Relaxed structures from a DFT study of AlCl3 (C2/m)

They can include metastable forms and reference structures, such as a clean host or a free molecule. Learned potentials proposed many of the starting structures, and made any amorphous part.

A crystal (AlCl3), relaxed in rev-vdW-DF2:
{"group": "C2/m", "cell": {"a": 5.957, "b": 10.311, "c": 6.161, "beta": 108.37}, "sites": [["Al", "4g", 0, 0.1665, 0], ["Cl", "4i", 0.2167, 0, 0.2295], ["Cl", "8j", 0.2478, 0.1782, 0.7727]]}
